Relaxed point defects in V4AlC3 (P63/mmc)

Each is one defect in a periodic cell, named by the atoms that it adds and removes. Nearby atoms may have rearranged, and its site needn't be the most stable one. Unless it was free, the lattice is the bulk crystal's, which may come from another functional.

Se in place of one C atom (Al18C53SeV72), relaxed in r2SCAN:
144
Lattice="-8.7199 0 0 4.3599 -7.5516 0 0 0 22.7133" pbc="T T T"
C -2.899 -5.022 0
C 2.899 -5.022 0
C -4.36 -2.517 0.004
C -1.461 -2.53 0
C 1.461 -2.53 0
C -5.798 0 0
C -2.921 0 0
Se 0 0 0
V -1.452 -5.873 1.236
V 1.452 -5.873 1.236
V -5.82 -3.36 1.244
V -2.9 -3.36 1.244
V 0 -3.358 1.236
V -4.36 -0.832 1.244
V -4.36 -5.703 1.375
V -7.119 -0.924 1.375
V -1.601 -0.924 1.375
C -2.9 -6.709 2.481
C 0 -6.71 2.464
C 2.9 -6.709 2.481
C -1.451 -4.197 2.464
C 1.451 -4.197 2.464
C -4.36 -4.144 2.528
C -5.769 -1.704 2.528
C -2.951 -1.704 2.528
C 0 -1.686 2.481
V -1.446 -7.535 3.549
V 1.446 -7.535 3.549
V -2.889 -5.036 3.549
V 0 -5.034 3.517
V 2.889 -5.036 3.549
V -1.443 -2.532 3.549
V 1.443 -2.532 3.549
V 0 0 3.537
V -4.36 -2.517 3.561
Al -4.36 -5.875 5.701
Al -1.446 -5.869 5.705
Al 1.446 -5.869 5.705
Al -5.822 -3.361 5.71
Al -2.898 -3.361 5.71
Al 0 -3.365 5.705
Al -7.268 -0.838 5.701
Al -4.36 -0.829 5.71
Al -1.452 -0.838 5.701
V -2.906 -5.035 7.86
V 0 -5.034 7.861
V 2.906 -5.035 7.86
V -4.36 -2.517 7.858
V -1.452 -2.517 7.86
V 1.452 -2.517 7.86
V -5.814 0.001 7.86
V -2.906 0.001 7.86
V 0 0 7.858
C -2.907 -6.713 8.917
C 0 -6.713 8.917
C 2.907 -6.713 8.917
C -4.36 -4.195 8.916
C -1.453 -4.195 8.917
C 1.453 -4.195 8.917
C -5.813 -1.678 8.916
C -2.907 -1.678 8.916
C 0 -1.678 8.917
V -4.36 -5.874 10.128
V -1.453 -5.873 10.128
V 1.453 -5.873 10.128
V -5.813 -3.356 10.128
V -2.907 -3.356 10.128
V 0 -3.356 10.128
V -7.267 -0.839 10.128
V -4.36 -0.839 10.128
V -1.453 -0.839 10.128
C -2.907 -5.034 11.357
C 0 -5.034 11.357
C 2.907 -5.034 11.357
C -4.36 -2.517 11.356
C -1.453 -2.517 11.357
C 1.453 -2.517 11.357
C -5.813 0 11.357
C -2.907 0 11.357
C 0 0 11.357
V -2.907 -6.713 12.586
V 0 -6.712 12.586
V 2.907 -6.713 12.586
V -4.36 -4.195 12.585
V -1.453 -4.195 12.586
V 1.453 -4.195 12.586
V -5.813 -1.678 12.585
V -2.907 -1.678 12.585
V 0 -1.678 12.586
C -4.36 -5.874 13.796
C -1.453 -5.874 13.797
C 1.453 -5.874 13.797
C -5.813 -3.356 13.796
C -2.907 -3.356 13.796
C 0 -3.356 13.797
C -7.267 -0.839 13.796
C -4.36 -0.839 13.796
C -1.453 -0.839 13.796
V -2.907 -5.034 14.854
V 0 -5.034 14.856
V 2.907 -5.034 14.854
V -4.36 -2.517 14.852
V -1.454 -2.516 14.854
V 1.454 -2.516 14.854
V -5.814 -0.001 14.854
V -2.906 -0.001 14.854
V 0 0 14.855
Al -2.908 -6.713 17.012
Al 0 -6.722 17.003
Al 2.908 -6.713 17.012
Al -4.36 -4.186 17.008
Al -1.462 -4.191 17.003
Al 1.462 -4.191 17.003
Al -5.806 -1.683 17.008
Al -2.914 -1.683 17.008
Al 0 -1.676 17.012
V -5.803 -5.02 19.165
V -2.917 -5.02 19.165
V 0 -5.034 19.152
V -7.248 -2.515 19.165
V -4.36 -2.517 19.196
V -1.471 -2.515 19.165
V -5.806 -0.017 19.165
V -2.914 -0.017 19.165
V 0 0 19.177
C -4.36 -5.866 20.233
C -1.409 -5.848 20.185
C 1.409 -5.848 20.185
C -5.811 -3.355 20.25
C -2.909 -3.355 20.25
C 0 -3.407 20.185
C -7.26 -0.843 20.233
C -4.36 -0.842 20.25
C -1.46 -0.843 20.233
V -2.759 -6.627 21.338
V 2.759 -6.627 21.338
V 0 -1.849 21.338
V 0 -6.72 21.47
V -4.36 -4.194 21.477
V -1.46 -4.192 21.47
V 1.46 -4.192 21.47
V -5.812 -1.679 21.477
V -2.908 -1.679 21.477
C 0 -5.034 22.71
